Relaxed structures: Si0.21875Ge0.78125/Ge on Si0.21875Ge0.78125(001)

Each layer is strained to the substrate's lattice, and an alloy is one quasirandom cell.

A superlattice of the two layers (Ge84Si12), relaxed in r2SCAN:
96
Lattice="7.9224 0 0 0 7.9224 0 0 0 33.8401" pbc="T T T"
Si 3.957 0.001 0.74
Ge 0.004 3.967 0.684
Ge 3.959 3.959 0.696
Ge 0.005 7.915 0.732
Si 5.92 0.003 2.071
Ge 1.977 3.986 2.114
Ge 5.947 3.956 2.102
Si 2.003 7.9 2.093
Ge 1.957 1.949 3.481
Ge 5.967 1.94 3.491
Si 1.987 5.974 3.464
Ge 5.935 5.979 3.471
Si 0.006 1.963 4.877
Ge 3.956 1.968 4.884
Ge 0.031 5.961 4.854
Ge 3.929 5.957 4.874
Ge 0.004 3.938 6.246
Ge 0.033 0.025 6.284
Ge 3.93 0.005 6.319
Ge 3.957 3.959 6.282
Si 1.972 0.009 7.692
Ge 5.952 0.007 7.687
Ge 1.974 3.951 7.697
Ge 5.948 3.956 7.692
Ge 1.955 1.943 9.104
Ge 5.966 1.972 9.13
Ge 1.979 5.977 9.072
Ge 5.943 5.951 9.099
Ge 3.95 1.941 10.526
Si 0.01 1.966 10.504
Ge 0.006 5.957 10.498
Ge 3.955 5.981 10.52
Ge 0.004 0.025 11.921
Si 3.957 0.002 11.946
Ge 0.013 3.937 11.865
Ge 3.948 3.96 11.896
Si 5.923 0.009 13.268
Ge 1.971 3.98 13.318
Ge 5.951 3.951 13.28
Si 1.998 7.907 13.292
Ge 1.958 1.947 14.692
Ge 5.964 1.947 14.686
Si 1.978 5.977 14.656
Ge 5.944 5.973 14.65
Ge 3.934 5.953 16.05
Si -0.001 1.965 16.077
Ge 3.961 1.971 16.09
Ge 0.026 5.96 16.051
Ge 0.004 3.939 17.444
Ge 0.004 0.025 17.479
Ge 3.956 3.971 17.479
Ge 3.957 7.914 17.503
Ge 1.974 0.004 18.916
Ge 1.972 3.958 18.896
Ge 5.95 3.965 18.886
Ge 5.947 7.919 18.907
Ge 1.98 1.985 20.332
Ge 5.942 1.986 20.319
Ge 1.972 5.937 20.325
Ge 5.95 5.937 20.324
Ge 3.964 1.984 21.748
Ge 7.919 1.983 21.75
Ge 3.961 5.939 21.741
Ge -0.001 5.939 21.755
Ge 7.921 0.001 23.173
Ge 3.962 3.963 23.172
Ge 7.921 3.96 23.176
Ge 3.962 7.921 23.169
Ge 1.98 0 24.597
Ge 1.981 3.961 24.596
Ge 5.941 3.962 24.598
Ge 5.942 7.922 24.598
Ge 1.98 1.982 26.021
Ge 5.942 1.982 26.021
Ge 1.98 5.94 26.022
Ge 5.943 5.94 26.022
Ge 0 1.985 27.448
Ge 3.961 1.983 27.442
Ge 0 5.937 27.449
Ge 3.962 5.939 27.443
Ge 0 0 28.864
Ge 3.962 0 28.859
Ge 0 3.96 28.886
Ge 3.962 3.96 28.871
Ge 5.94 0.002 30.283
Ge 1.989 3.961 30.305
Ge 5.934 3.959 30.309
Ge 1.983 7.921 30.28
Ge 1.988 1.967 31.714
Ge 5.936 1.967 31.725
Ge 1.99 5.954 31.717
Ge 5.933 5.954 31.715
Ge 0.007 1.967 33.131
Ge 7.922 5.954 33.12
Ge 3.955 1.941 33.159
Ge 3.963 5.979 33.16
